Relaxed structures from a DFT study of the L12 Al3Sc(111) / 11.5 F atoms per nm² / L12 Al3Sc(111) junction

They can include metastable forms and reference structures, such as a clean host or a free molecule. Learned potentials proposed many of the starting structures, and made any amorphous part.

One of the parted halves (Al54F8Sc18), relaxed in r2SCAN with the first 24 atoms held:
80
Lattice="10.0101 0 0 -5.005 8.669 0 0 0 39" pbc="T T F"
Sc 2.492 1.262 29.957
Al 7.497 1.262 29.957
Al -0.011 2.707 29.957
Al 4.994 2.707 29.957
Al 2.492 4.152 29.957
Sc 7.497 4.152 29.957
Al -0.011 5.596 29.957
Al 4.994 5.596 29.957
Al -2.513 7.041 29.957
Sc 2.492 7.041 29.957
Al -0.011 8.486 29.957
Al 4.994 8.486 29.957
Al 0.824 1.262 32.317
Sc 5.829 1.262 32.317
Al 3.326 2.707 32.317
Al 8.331 2.707 32.317
Sc 0.824 4.152 32.317
Al 5.829 4.152 32.317
Al -1.679 5.596 32.317
Al 3.326 5.596 32.317
Al 0.824 7.041 32.317
Sc 5.829 7.041 32.317
Al -1.679 8.486 32.317
Al 3.326 8.486 32.317
F 0.406 2.998 17.33
F 3.105 3.798 17.59
F 5.417 5.151 17.899
F 2.708 0.963 18.067
Al 3.711 5.138 18.533
Sc 1.648 2.629 18.61
F -2.422 6.438 18.753
F 0.549 0.82 19.134
Al 2.634 7.271 19.33
Al 6.437 5.267 19.46
Sc -2.613 8.343 19.615
F -0.553 8.407 19.644
Sc 8.949 0.976 20.411
Al 5.984 0.225 20.45
Al 6.671 2.831 20.453
Al 1.621 5.14 20.479
F 2.502 1.501 20.551
Al -0.763 3.864 20.563
Al 4.806 6.858 20.736
Al 4.212 4.156 20.905
Sc 2.486 7.058 22.589
Sc 2.493 1.305 22.68
Al -0.078 5.604 22.69
Al -2.535 7.086 22.719
Al 7.447 1.265 22.874
Al -0.053 2.643 22.863
Al 5.046 2.673 22.87
Al 2.45 4.168 22.923
Sc 7.503 4.167 22.93
Al -0.066 8.445 22.881
Al 5.019 8.515 22.882
Al 4.999 5.581 23.043
Al 0.84 7.044 25.146
Al 0.835 1.267 25.207
Sc 5.831 1.281 25.247
Al 3.321 2.717 25.2
Al 8.343 2.686 25.214
Sc 0.802 4.15 25.238
Al -1.663 5.632 25.182
Al 3.297 5.62 25.19
Al -1.688 8.506 25.166
Al 3.324 8.483 25.174
Al 5.839 4.159 25.252
Sc 5.849 7.059 25.272
Sc -0.837 7.048 27.544
Al 4.155 1.265 27.589
Sc 9.166 1.261 27.57
Al 1.659 2.707 27.588
Al 6.663 2.702 27.609
Al -0.849 4.156 27.591
Sc 4.156 4.158 27.565
Al 1.656 5.597 27.591
Al 6.668 5.605 27.602
Al 4.154 7.046 27.589
Al -3.339 8.499 27.595
Al 1.661 8.476 27.579
